Tetragonal NaSr2SiBr from first principles

NaSr2SiBr was derived from NaSr2SiI (P4mm; itself a randomly generated crystal) by replacing I by Br.

How was it computed?
VASP relaxed the cell in r2SCAN, with PBE PAW potentials (Na_pv, Si, Br, Sr_sv), a 450 eV cutoff, Gaussian smearing of 0.1 eV. That geometry also served for LDA (Quantum ESPRESSO). A copy was also relaxed with PBEsol (GPAW) and the machine-learned potential PET-MAD-S 1.6.

Computing times, on virtual CPUs of a shared Intel Xeon server
Method | k-points | One run
r2SCAN (VASP) | 7×7×7 | not given
r2SCAN (GPAW) | 7×7×7 | 2.6 min on 2 CPUs
PBEsol (GPAW) | 7×7×7 | 62 s on 2 CPUs
LDA (Quantum ESPRESSO) | 7×7×7 | not given
r2SCAN+D3(BJ) (GPAW) | 7×7×7 | 2.7 min on 2 CPUs
HSEsol (VASP) | 4×4×4 | not given
PET-MAD-S 1.6 | n/a | under 1 s on 1 CPU
One run is the wall time to compute the 5-atom cell from scratch, at fixed geometry with those k-points, plus any analysis of its bands, orbitals and charges, which differs between methods.

The formation energy's elemental references include the Br2 molecule. The density of states is a broadened average over interpolated bands, and can be 20% or more from the value at the Fermi level itself.

Where are the atoms?
data_NaSr2SiBr
_symmetry_space_group_name_H-M 'P4mm'
_symmetry_Int_Tables_number 99
_cell_length_a 6.157
_cell_length_b 6.157
_cell_length_c 5.742
_cell_angle_alpha 90
_cell_angle_beta 90
_cell_angle_gamma 90
loop_
_atom_site_label
_atom_site_fract_x
_atom_site_fract_y
_atom_site_fract_z
Na1 0.5 0.5 0.2549
Si1 0.5 0.5 0.7404
Sr1 0 0.5 0.8019
Br1 0 0 0.9541

What is known of its stability?
At 0 K, PBEsol finds no imaginary vibration at the zone centre.

What does the calculation predict?
Property | r2SCAN | PBEsol | PET-MAD-S 1.6 | LDA
Formation energy (eV/atom) | −0.802 | −0.677 | −0.816 | n/a
Volume per atom (Å³) | 43.54 | 42.28 | 42.90 | n/a
Bulk modulus (GPa) | n/a | n/a | 15 | n/a
Density of states at E_F (states/eV per atom) | 0.13 | 0.18 | n/a | 0.20
Highest phonon at Γ (cm⁻¹) | n/a | 270 | 257 | n/a

It has no band gap in r2SCAN, and the states at the Fermi level are mainly Si p.